Relaxed surfaces of Ru3VGe2 (P4/nmm)

Miller indices refer to the conventional cell with roughly a = 4.2 Å, c = 9.0 Å. A slab's termination, or an adsorbate's site, needn't be the most stable one. Unless it was free, the lattice is the bulk crystal's, which may come from another functional.

A (001) slab (8 Ge, 12 Ru and 4 V atoms), relaxed in r2SCAN:
24
Lattice="4.2312 0 0 0 4.2312 0 0 0 32.5695" pbc="T T F"
Ge 3.173 3.173 7.524
Ru 3.173 1.058 8.863
Ru 1.058 3.173 8.863
Ge 1.058 1.058 10.18
V 3.173 3.173 10.238
Ru 3.173 1.058 11.821
Ru 1.058 3.173 11.821
V 1.058 1.058 13.223
Ge 3.173 3.173 13.271
Ru 3.173 1.058 14.783
Ru 1.058 3.173 14.783
Ge 1.058 1.058 16.24
Ge 3.173 3.173 16.329
Ru 3.173 1.058 17.786
Ru 1.058 3.173 17.786
Ge 1.058 1.058 19.297
V 3.173 3.173 19.346
Ru 3.173 1.058 20.748
Ru 1.058 3.173 20.748
V 1.058 1.058 22.331
Ge 3.173 3.173 22.389
Ru 3.173 1.058 23.706
Ru 1.058 3.173 23.706
Ge 1.058 1.058 25.045

A (001) slab (8 Ge, 12 Ru and 4 V atoms, net moment 0.9 μB), relaxed in r2SCAN with the first 12 atoms held:
24
Lattice="4.2312 0 0 0 4.2312 0 0 0 31.1822" pbc="T T F"
V 1.058 1.058 11.821
Ge 3.173 3.173 11.787
Ru 3.173 1.058 13.336
Ru 1.058 3.173 13.336
Ge 1.058 1.058 14.793
Ge 3.173 3.173 14.863
Ru 3.173 1.058 16.32
Ru 1.058 3.173 16.32
V 3.173 3.173 17.834
Ge 1.058 1.058 17.868
Ru 3.173 1.058 19.348
Ru 1.058 3.173 19.348
Ru 3.173 1.058 7.529
Ru 1.058 3.173 7.529
V 3.173 3.173 8.694
Ge 1.058 1.058 8.792
Ru 3.173 1.058 10.394
Ru 1.058 3.173 10.394
V 1.058 1.058 20.95
Ge 3.173 3.173 20.873
Ru 3.173 1.058 22.321
Ru 1.058 3.173 22.321
Ge 1.058 1.058 23.879
Ge 3.173 3.173 24.113
